Relaxed structures from a DFT study of interstitial H near the interface of amorphous ZrO2 on amorphous Al2O3

They can include metastable forms and reference structures, such as a clean host or a free molecule. Learned potentials proposed many of the starting structures, and made any amorphous part.

A periodic cell (Al52HO158Zr40, charge +1), relaxed in r2SCAN:
251
Lattice="11 0 0 0 11 0 0 0 23.5601" pbc="T T T"
O 0.695 4.503 0.131
Al 3.275 7.128 0.07
Zr 0.015 6.551 0.153
Zr 4.609 2.26 0.416
Zr 1.103 9.458 0.365
O 9.601 3.09 0.51
O 3.718 5.404 0.54
O 7.067 7.232 0.523
O 2.306 0.142 0.565
Zr 8.114 1.794 0.813
Zr 4.466 9.979 1.018
O 10.085 8.274 1.052
Zr 8.033 8.888 1.064
O 1.653 7.545 1.267
O 4.367 7.768 1.401
O 8.569 10.932 1.427
O 7.441 4.967 1.59
O 0.84 1.925 1.658
O 6.295 9.794 1.75
Zr 5.355 5.787 1.859
O 4.334 1.078 1.986
O 4.998 3.672 1.99
Zr 10.995 3.789 2.146
O 10.221 5.85 2.113
O 0.771 9.793 2.385
O 6.966 1.63 2.602
O 3.343 9.867 2.701
Zr 2.078 0.579 2.758
O 1.628 4.297 3.038
Zr 10.668 8.021 3.049
O 8.492 8.935 3.122
Zr 2.984 7.924 3.232
Zr 8.289 5.333 3.396
O 3.949 6.143 3.364
O 6.652 6.692 3.37
Zr 7.402 10.775 3.393
Zr 5.17 2.391 3.58
O 9.488 3.573 3.568
O 1.283 7.014 3.893
O 3.316 1.546 4.135
O 6.944 3.919 4.218
O 9.021 0.676 4.267
O 9.407 6.949 4.391
O 0.965 0.734 4.453
O 6.083 9.604 4.492
Zr 2.635 5.01 4.572
O 4.385 3.919 4.672
Zr 7.466 7.944 4.88
O 10.964 8.942 4.945
Zr 8.36 2.488 5.023
O 3.449 8.406 5.15
O 6.437 1.479 5.173
Zr 10.424 10.791 5.53
O 1.798 3.398 5.617
O 7.535 5.975 5.694
O 8.561 9.532 5.717
Zr 5.812 4.774 5.944
Zr 2.326 1.412 5.961
Zr 10.879 7.145 6.075
O 1.577 5.918 6.161
Zr 4.774 9.456 6.162
O 10.079 1.98 6.274
O 10.181 5.163 6.285
O 4.128 0.429 6.395
O 4.147 5.925 6.423
O 7.717 3.44 6.717
O 6.487 8.317 6.674
O 1.3 10.849 6.766
O 4.87 3.283 7.164
Zr 0.736 4.109 7.191
Zr 5.81 1.452 7.353
Zr 8.492 5.226 7.531
O 1.096 8.091 7.453
O 7.823 0.79 7.552
Zr 7.83 9.676 7.599
O 9.949 10.462 7.607
Zr 2.867 6.902 7.651
O 9.383 7.302 7.688
O 1.638 2.322 7.913
O 6.427 5.346 7.933
O 3.769 8.742 7.981
O 5.851 10.389 7.971
Zr 9.567 1.611 8.232
O 10.033 3.722 8.43
O 1.525 5.45 8.542
Zr 0.769 9.873 8.454
Zr 5.122 4.267 8.983
O 4.148 1.093 9.102
O 6.269 2.469 9.128
O 4.073 6.079 9.379
O 0.043 0.771 9.523
O 8.414 9.29 9.529
Zr 4.342 10.056 9.532
O 8.599 5.553 9.566
Zr 2.206 1.79 9.825
O 3.245 3.657 9.76
O 2.235 10.486 9.772
Zr 9.468 7.42 9.905
O 8.941 2.155 10.11
O 0.064 8.723 10.061
O 5.8 8.474 10.202
O 2.286 7.405 10.314
Zr 2.13 5.302 10.469
O 0.854 3.663 10.648
Zr 9.614 4.033 10.604
O 5.801 10.909 10.842
Zr 5.459 1.852 10.868
O 5.623 4.044 11.007
Zr 4.403 7.294 11.028
O 10.667 6.054 11.083
Zr 7.307 9.597 11.229
O 3.649 9.145 11.437
Zr 10.186 0.832 11.451
O 3.603 1.686 11.495
O 8.344 7.727 11.561
Zr 1.543 8.956 11.59
O 1.241 1.405 11.807
O 8.211 0.36 11.948
O 8.302 4.428 12.17
O 3.256 5.924 12.201
O 10.163 2.713 12.262
O 10.916 10.08 12.319
Al 0.867 3.162 12.393
Al 6.609 4.169 12.4
O 6.014 6.523 12.416
O 6.407 2.313 12.826
Al 10.793 6.275 12.858
Al 2.699 1.224 12.952
O 1.143 7.463 13.032
O 0.69 4.786 13.21
H 5.453 6.213 13.181
Al 7.566 7.289 13.156
O 7.045 9.07 13.199
O 2.099 10.465 13.418
Al 8.146 1.377 13.486
O 2.2 2.899 13.571
O 9.145 6.318 13.693
O 4.239 0.665 13.804
Al 2.746 6.621 13.793
O 9.816 0.75 13.874
O 6.682 4.632 14.101
O 3.56 8.207 14.145
Al 0.307 10.675 14.074
Al 8.482 4.6 14.203
Al 5.591 1.619 14.32
Al 3.586 10.033 14.428
O 8.648 2.84 14.451
O 6.982 0.539 14.6
O 4.484 5.917 14.577
Al 6.869 9.769 14.817
Al 1.532 4.087 14.854
O 6.8 7.295 14.937
O 0.851 1.196 15.094
Al 10.223 2.127 15.104
O 2.025 5.817 15.248
Al 4.933 7.597 15.201
Al 5.439 4.659 15.34
O 5.207 9.511 15.412
O 10.807 9.646 15.414
O 5.211 2.862 15.535
O 10.819 3.855 15.481
O 8.207 9.231 15.836
O 8.447 5.215 15.992
O 3.066 10.798 15.952
Al 8.197 7.368 16.122
Al 2.181 1.332 16.242
O 2.38 3.187 16.182
O 9.969 7.106 16.401
O 9.627 1.237 16.512
Al 10.24 5.206 16.627
Al 9.329 10.436 16.563
Al 0.059 8.467 16.703
O 4.322 7.357 16.844
Al 2.275 6.258 16.999
O 5.856 4.912 17.077
Al 4.337 10.331 17.189
Al 5.495 2.427 17.312
O 1.633 7.926 17.337
O 5.294 0.756 17.416
O 7.24 2.862 17.519
Al 7.649 4.664 17.519
O 0.723 5.511 17.53
O 7.348 7.18 17.691
Al 8.495 1.668 17.762
O 10.344 9.703 17.831
O 8.017 10.987 17.821
O 2.476 1.54 17.946
Al 2.529 3.383 17.973
Al 5.602 7.636 18.013
O 9.581 4.381 18.122
O 3.192 5.179 18.08
O 5.534 9.363 18.191
O 2.969 10.077 18.395
O 4.4 3.165 18.583
Al 4.899 4.982 18.652
Al 2.13 8.661 18.88
Al 6.89 10.235 18.906
O 1.149 3.545 19.132
Al 0.141 5.048 19.216
O 9.105 2.07 19.334
O 7.599 5.118 19.257
O 5.301 6.592 19.37
Al 10.678 10.379 19.437
Al 2.661 0.505 19.459
Al 7.994 6.959 19.469
O 0.834 0.638 19.745
O 9.725 6.858 19.659
O 7.644 8.841 19.712
Al 8.8 3.847 19.792
O 0.678 8.99 19.847
O 1.117 6.245 20.154
O 3.047 7.917 20.156
O 6.674 0.429 20.274
Al 0.968 2.312 20.391
O 2.722 2.001 20.479
O 5.325 4.435 20.454
Al 3.953 3.212 20.583
Al 10.999 7.552 20.599
O 9.424 10.788 20.578
Al 8.236 1.283 20.724
O 10.249 4.246 20.74
O 3.727 10.633 20.761
Al 2.68 6.309 20.998
O 7.824 3.053 21.077
Al 5.693 6.083 21.189
O 7.25 6.948 21.192
O 2.959 4.526 21.338
Al 5.252 0.289 21.446
Al 7.222 8.687 21.419
Al 3.943 8.877 21.383
O 5.043 2.225 21.596
O 5.639 9.364 21.713
Al 6.353 3.465 21.851
O 4.3 6.954 21.942
O 0.407 2.4 22.094
O 0.043 8.069 22.303
Al 9.493 10.621 22.329
O 8.421 0.999 22.496
Al 10.315 3.848 22.545
O 6.337 5.07 22.612
O 1.925 6.349 22.649
O 8.378 9.28 22.607
O 9.384 5.498 22.939
O 3.082 8.922 23.034
Al 2.459 4.544 23.108
O 0.027 10.954 23.081
O 5.088 0.361 23.225
O 2.726 2.771 23.427
Al 1.241 1.523 23.483
O 6.56 2.705 23.509
Al 7.72 5.696 23.518

A periodic cell (Al52HO158Zr40, net moment 1 μB), relaxed in r2SCAN:
251
Lattice="11 0 0 0 11 0 0 0 23.5601" pbc="T T T"
Al 7.747 5.631 0.048
O 0.711 4.487 0.093
Al 3.304 7.111 0.096
Zr 0.032 6.537 0.169
Zr 4.616 2.221 0.435
Zr 1.109 9.439 0.374
O 9.606 3.072 0.451
O 3.749 5.385 0.544
O 2.307 0.119 0.563
O 7.079 7.183 0.56
Zr 8.13 1.784 0.863
O 10.086 8.278 1.034
Zr 8.015 8.871 1.055
Zr 4.474 9.96 1.063
O 1.674 7.534 1.282
O 4.378 7.751 1.44
O 8.586 10.914 1.414
O 0.846 1.912 1.631
O 7.409 4.895 1.648
O 6.309 9.788 1.763
Zr 5.386 5.755 1.915
O 4.331 1.03 1.996
O 4.957 3.627 2.011
Zr 10.97 3.781 2.095
O 10.28 5.873 2.112
O 0.746 9.786 2.382
O 6.948 1.583 2.627
Zr 2.059 0.571 2.748
O 3.316 9.84 2.734
O 1.601 4.27 3.04
Zr 10.613 8.021 3.041
O 8.491 8.9 3.11
Zr 2.962 7.9 3.265
O 9.444 3.425 3.372
O 3.916 6.114 3.389
O 6.613 6.685 3.401
Zr 8.318 5.265 3.527
Zr 7.438 10.751 3.467
Zr 5.164 2.368 3.603
O 1.234 7.038 3.938
O 3.274 1.561 4.108
O 9.081 0.732 4.162
O 6.79 3.878 4.208
O 9.39 6.947 4.426
O 0.961 0.738 4.452
O 6.018 9.546 4.45
Zr 2.6 4.964 4.56
O 4.311 3.864 4.736
Zr 7.426 7.913 4.853
Zr 8.33 2.547 4.972
O 10.884 8.965 4.958
O 6.45 1.432 5.204
O 3.409 8.351 5.211
Zr 10.381 10.847 5.484
O 1.721 3.385 5.63
O 8.419 9.706 5.608
O 7.5 5.94 5.69
Zr 2.328 1.425 5.949
Zr 5.785 4.713 5.967
Zr 10.903 7.152 6.045
Zr 4.768 9.462 6.133
O 1.593 5.905 6.171
O 4.136 0.43 6.311
O 10.009 1.965 6.28
O 10.188 5.175 6.294
O 4.166 5.913 6.471
O 7.635 3.443 6.731
O 6.49 8.305 6.657
O 1.304 10.885 6.77
O 4.814 3.269 7.223
Zr 0.733 4.139 7.22
Zr 5.779 1.448 7.391
O 1.101 8.098 7.439
Zr 8.461 5.219 7.506
Zr 2.897 6.917 7.617
O 9.357 7.341 7.635
Zr 7.808 9.691 7.552
O 9.922 10.452 7.559
O 7.784 0.798 7.689
O 1.599 2.354 7.933
O 5.819 10.371 7.916
O 6.403 5.327 7.974
O 3.755 8.751 7.997
Zr 9.55 1.609 8.238
O 9.999 3.736 8.421
Zr 0.743 9.884 8.408
O 1.549 5.498 8.572
O 4.007 1.03 8.931
Zr 5.101 4.256 9.031
O 6.19 2.463 9.214
O 0.013 0.751 9.521
O 8.584 5.586 9.547
O 4.063 6.101 9.485
O 8.394 9.286 9.482
Zr 4.338 10.071 9.529
Zr 2.265 1.797 9.785
O 3.221 3.669 9.826
O 2.192 10.425 9.827
Zr 9.469 7.457 9.854
O 0.07 8.723 10.018
O 8.946 2.182 10.139
O 5.789 8.495 10.201
Zr 2.122 5.347 10.491
O 2.281 7.41 10.496
O 0.818 3.73 10.633
Zr 9.613 4.072 10.584
O 5.875 10.97 10.673
O 10.643 6.076 11.048
Zr 5.627 1.905 11.083
O 5.6 4.066 11.089
Zr 4.456 7.322 11.136
Zr 7.316 9.624 11.181
Zr 10.192 0.898 11.457
O 3.717 1.609 11.478
Zr 1.565 9.08 11.508
O 3.701 9.193 11.486
O 8.459 7.828 11.579
O 1.296 1.467 11.775
O 8.244 0.34 11.95
O 8.289 4.484 12.144
O 10.191 2.773 12.296
Al 6.575 4.826 12.266
O 6.152 6.547 12.266
O 10.934 10.145 12.286
Al 0.89 3.223 12.368
O 3.277 5.959 12.392
Al 10.688 6.323 12.808
Al 2.736 1.249 12.926
O 6.481 2.087 12.935
O 0.952 7.579 13.042
Al 7.558 7.353 13.107
O 0.719 4.888 13.18
O 6.984 9.094 13.16
O 2.112 10.463 13.401
Al 8.123 1.324 13.53
O 2.237 2.958 13.533
H 4.352 5.594 13.734
O 9.082 6.332 13.695
Al 2.384 6.773 13.731
O 4.229 0.653 13.847
O 9.826 0.745 13.879
O 6.664 4.566 14.033
Al 8.451 4.54 14.131
Al 0.318 10.671 14.053
O 3.493 8.138 14.17
Al 5.64 1.497 14.392
Al 3.576 10.01 14.426
O 8.655 2.81 14.477
O 7.035 0.434 14.725
O 4.533 5.73 14.696
Al 1.571 4.11 14.838
Al 6.87 9.661 14.835
O 6.767 7.318 14.909
O 0.893 1.202 15.048
Al 10.247 2.12 15.086
O 2.03 5.855 15.236
Al 4.907 7.542 15.165
O 10.857 3.852 15.441
Al 5.585 4.487 15.393
O 5.174 9.454 15.384
O 10.838 9.639 15.408
O 5.29 2.731 15.628
O 8.245 9.159 15.826
O 8.441 5.195 15.956
O 3.085 10.783 15.963
Al 8.22 7.289 16.071
Al 2.202 1.328 16.22
O 2.409 3.186 16.163
O 10.002 7.067 16.37
O 9.695 1.22 16.516
Al 9.338 10.412 16.547
Al 10.272 5.187 16.596
Al 0.07 8.446 16.699
O 4.314 7.254 16.804
Al 2.328 6.251 17
O 5.906 4.873 17.096
Al 4.324 10.282 17.209
O 1.648 7.909 17.343
Al 5.554 2.328 17.409
Al 7.701 4.653 17.535
O 0.757 5.488 17.513
O 5.35 0.651 17.579
O 7.283 2.83 17.564
O 7.372 7.113 17.654
Al 8.566 1.652 17.769
O 10.351 9.677 17.825
O 8.036 10.982 17.788
O 2.515 1.523 17.924
Al 2.553 3.364 17.965
Al 5.617 7.551 17.967
O 9.591 4.364 18.087
O 3.221 5.135 18.076
O 5.53 9.271 18.13
O 2.965 10.049 18.4
O 4.436 3.123 18.596
Al 4.928 4.931 18.669
Al 6.836 10.258 18.832
Al 2.128 8.635 18.898
O 1.156 3.518 19.11
Al 0.168 5.037 19.202
O 9.16 2.045 19.349
O 7.633 5.103 19.269
O 5.311 6.551 19.348
Al 8.014 6.963 19.445
Al 10.679 10.356 19.439
Al 2.678 0.485 19.455
O 9.747 6.858 19.633
O 7.641 8.86 19.641
O 0.849 0.616 19.715
Al 8.815 3.824 19.797
O 0.681 8.972 19.853
O 1.141 6.23 20.151
O 3.062 7.902 20.165
O 6.684 0.414 20.257
Al 0.975 2.286 20.371
O 2.733 1.988 20.46
O 5.339 4.413 20.468
Al 3.966 3.192 20.611
Al 0.01 7.529 20.608
O 9.44 10.768 20.595
Al 8.251 1.253 20.731
O 10.262 4.253 20.722
O 3.736 10.618 20.756
Al 2.705 6.297 21.014
O 7.83 3.019 21.059
O 7.26 6.973 21.141
Al 5.737 6.066 21.193
O 2.969 4.51 21.339
Al 7.243 8.71 21.356
Al 3.963 8.858 21.395
Al 5.266 0.265 21.451
O 5.061 2.2 21.604
O 5.657 9.358 21.679
Al 6.38 3.435 21.872
O 4.334 6.933 21.937
O 0.419 2.381 22.066
O 0.062 8.048 22.303
Al 9.488 10.613 22.356
O 8.414 0.988 22.509
Al 10.334 3.84 22.523
O 6.414 5.053 22.592
O 8.372 9.262 22.591
O 1.956 6.343 22.661
O 9.396 5.486 22.958
O 3.113 8.9 23.046
Al 2.486 4.53 23.116
O 0.042 10.938 23.07
O 5.078 0.32 23.228
O 2.743 2.748 23.413
Al 1.246 1.502 23.466
O 6.565 2.675 23.528

A periodic cell (Al52HO158Zr40, net moment 1 μB), relaxed in r2SCAN:
251
Lattice="11 0 0 0 11 0 0 0 23.5601" pbc="T T T"
O 0.699 4.502 0.138
Al 3.278 7.127 0.079
Zr 0.016 6.552 0.168
Zr 4.616 2.247 0.421
Zr 1.1 9.458 0.373
O 9.598 3.087 0.515
O 3.727 5.398 0.537
O 7.063 7.223 0.536
O 2.301 0.14 0.563
Zr 8.118 1.775 0.816
O 10.076 8.278 1.043
Zr 4.472 9.973 1.042
Zr 8.015 8.905 1.053
O 1.652 7.544 1.274
O 4.37 7.763 1.411
O 8.599 10.917 1.386
O 7.435 4.958 1.599
O 0.844 1.933 1.654
O 6.301 9.811 1.764
Zr 5.356 5.782 1.87
O 4.325 1.056 1.984
O 4.996 3.651 1.995
O 10.213 5.852 2.109
Zr 0.002 3.795 2.16
O 0.745 9.811 2.381
O 6.949 1.586 2.567
O 3.318 9.851 2.709
Zr 2.077 0.585 2.756
Zr 10.633 8.054 3.049
O 1.621 4.31 3.062
O 8.486 8.928 3.107
Zr 2.971 7.912 3.258
Zr 8.293 5.331 3.405
O 3.937 6.125 3.361
O 6.638 6.69 3.369
Zr 7.418 10.765 3.471
Zr 5.189 2.354 3.577
O 9.497 3.593 3.575
O 1.239 7.064 3.916
O 3.308 1.56 4.116
O 9.091 0.735 4.157
O 6.943 3.896 4.199
O 9.392 6.956 4.385
O 0.976 0.753 4.453
O 6.031 9.546 4.453
Zr 2.679 4.969 4.604
O 4.41 3.873 4.686
Zr 7.454 7.936 4.862
Zr 8.36 2.485 5.012
O 10.892 8.965 4.957
O 6.509 1.399 5.116
O 3.429 8.37 5.172
Zr 10.405 10.838 5.504
O 1.819 3.389 5.646
O 8.441 9.705 5.612
O 7.543 5.956 5.658
Zr 2.345 1.407 5.967
Zr 5.842 4.734 5.95
Zr 10.922 7.144 6.048
O 1.614 5.909 6.144
Zr 4.775 9.451 6.155
O 4.159 0.426 6.317
O 10.028 1.942 6.273
O 10.209 5.168 6.277
O 4.173 5.893 6.383
O 7.718 3.456 6.698
O 6.509 8.3 6.654
O 1.304 10.859 6.753
O 4.892 3.273 7.19
Zr 0.752 4.133 7.225
O 1.114 8.089 7.435
Zr 5.761 1.425 7.471
Zr 8.509 5.249 7.511
Zr 2.914 6.886 7.628
O 9.372 7.33 7.623
Zr 7.822 9.694 7.566
O 9.93 10.45 7.566
O 7.788 0.81 7.664
O 1.588 2.317 7.921
O 6.444 5.345 7.92
O 5.837 10.348 7.925
O 3.753 8.747 7.972
Zr 9.564 1.612 8.258
O 10.016 3.735 8.417
Zr 0.756 9.872 8.426
O 1.508 5.492 8.535
O 4.044 1.027 8.936
Zr 5.146 4.284 9.011
O 6.219 2.478 9.219
O 4.093 6.124 9.357
O 0.011 0.738 9.524
O 8.589 5.584 9.545
O 8.392 9.283 9.486
Zr 4.348 10.034 9.559
O 3.284 3.643 9.721
Zr 2.27 1.804 9.793
O 2.204 10.434 9.815
Zr 9.469 7.453 9.892
O 0.08 8.708 10.016
O 8.954 2.186 10.131
O 5.769 8.516 10.212
Zr 2.252 5.353 10.45
O 2.3 7.413 10.512
O 0.863 3.731 10.632
Zr 9.646 4.083 10.594
O 5.879 0.001 10.664
Zr 5.611 1.924 11.083
O 5.595 4.098 11.076
O 10.589 6.078 11.089
Zr 4.403 7.276 11.185
Zr 7.282 9.612 11.181
Zr 10.192 0.893 11.466
O 3.704 1.651 11.485
Zr 1.581 9.069 11.532
O 3.704 9.22 11.491
O 8.443 7.834 11.593
O 1.299 1.464 11.772
O 8.241 0.338 11.952
O 8.289 4.479 12.15
O 10.202 2.774 12.28
Al 6.575 4.827 12.275
O 6.146 6.541 12.285
O 10.938 10.146 12.292
Al 0.903 3.255 12.362
O 3.236 5.931 12.494
Al 10.664 6.317 12.841
Al 2.723 1.259 12.933
O 6.471 2.094 12.931
Al 7.536 7.357 13.12
O 0.919 7.584 13.067
O 6.962 9.097 13.169
O 0.642 4.868 13.254
O 2.105 10.473 13.422
Al 8.118 1.322 13.524
O 2.22 2.96 13.551
O 9.047 6.343 13.721
O 4.227 0.657 13.836
H 4.256 5.591 13.772
Al 2.347 6.796 13.769
O 9.822 0.749 13.881
O 6.652 4.553 14.043
Al 8.44 4.54 14.135
Al 0.31 10.672 14.058
O 3.466 8.154 14.204
Al 5.634 1.502 14.388
Al 3.571 10.023 14.437
O 8.652 2.81 14.472
O 7.025 0.438 14.726
O 4.518 5.727 14.726
Al 1.536 4.121 14.847
Al 6.853 9.662 14.841
O 6.742 7.324 14.926
O 0.879 1.202 15.066
Al 10.238 2.12 15.093
Al 4.884 7.537 15.179
O 2.001 5.866 15.264
Al 5.568 4.481 15.399
O 5.16 9.464 15.404
O 10.821 9.641 15.411
O 10.841 3.835 15.5
O 5.282 2.718 15.645
O 8.228 9.16 15.835
O 8.427 5.19 15.973
O 3.096 10.821 15.972
Al 8.204 7.286 16.07
Al 2.191 1.351 16.225
O 2.4 3.204 16.172
O 9.985 7.066 16.381
O 9.677 1.218 16.519
Al 9.322 10.413 16.547
Al 10.258 5.188 16.614
Al 0.052 8.447 16.698
O 4.288 7.254 16.822
Al 2.316 6.261 17.015
O 5.886 4.871 17.107
Al 4.31 10.295 17.219
O 1.63 7.919 17.348
Al 5.544 2.327 17.428
Al 7.679 4.668 17.55
O 0.742 5.5 17.535
O 5.358 0.646 17.642
O 7.272 2.838 17.585
O 7.354 7.111 17.658
Al 8.556 1.657 17.77
O 10.335 9.677 17.826
O 8.023 10.989 17.798
O 2.498 1.539 17.934
Al 2.53 3.379 17.97
Al 5.601 7.555 17.969
O 9.579 4.384 18.118
O 3.2 5.146 18.105
O 5.497 9.27 18.137
O 2.941 10.066 18.402
O 4.417 3.127 18.608
Al 4.909 4.938 18.672
Al 6.79 10.285 18.819
Al 2.109 8.65 18.895
O 1.141 3.526 19.125
Al 0.152 5.039 19.212
O 7.613 5.116 19.287
O 9.157 2.053 19.35
O 5.3 6.56 19.356
Al 10.663 10.364 19.43
Al 2.651 0.501 19.459
Al 7.986 6.98 19.452
O 7.588 8.871 19.64
O 0.823 0.63 19.723
O 9.714 6.886 19.655
Al 8.804 3.834 19.803
O 0.668 8.987 19.861
O 1.11 6.241 20.161
O 3.043 7.908 20.159
O 6.665 0.421 20.267
Al 0.945 2.299 20.387
O 2.703 1.993 20.481
O 5.314 4.424 20.471
Al 3.937 3.199 20.604
Al 10.988 7.548 20.611
O 9.421 10.764 20.581
Al 8.235 1.257 20.713
O 10.25 4.245 20.744
O 3.718 10.629 20.755
O 7.802 3.023 21.045
Al 2.679 6.303 21.006
Al 5.709 6.085 21.183
O 7.242 6.986 21.164
O 2.945 4.519 21.342
Al 5.246 0.28 21.448
Al 7.217 8.729 21.358
Al 3.94 8.871 21.387
O 5.034 2.215 21.604
O 5.63 9.369 21.702
Al 6.354 3.455 21.849
O 4.305 6.945 21.936
O 0.405 2.398 22.095
O 0.044 8.063 22.31
Al 9.487 10.615 22.338
O 8.424 1.001 22.484
Al 10.319 3.847 22.558
O 6.375 5.07 22.588
O 8.36 9.277 22.584
O 1.929 6.348 22.657
O 9.388 5.496 22.942
O 3.086 8.915 23.037
Al 2.462 4.54 23.116
O 0.033 10.95 23.068
O 5.084 0.346 23.227
O 2.732 2.767 23.427
Al 1.241 1.521 23.482
O 6.562 2.7 23.502
Al 7.728 5.692 23.536
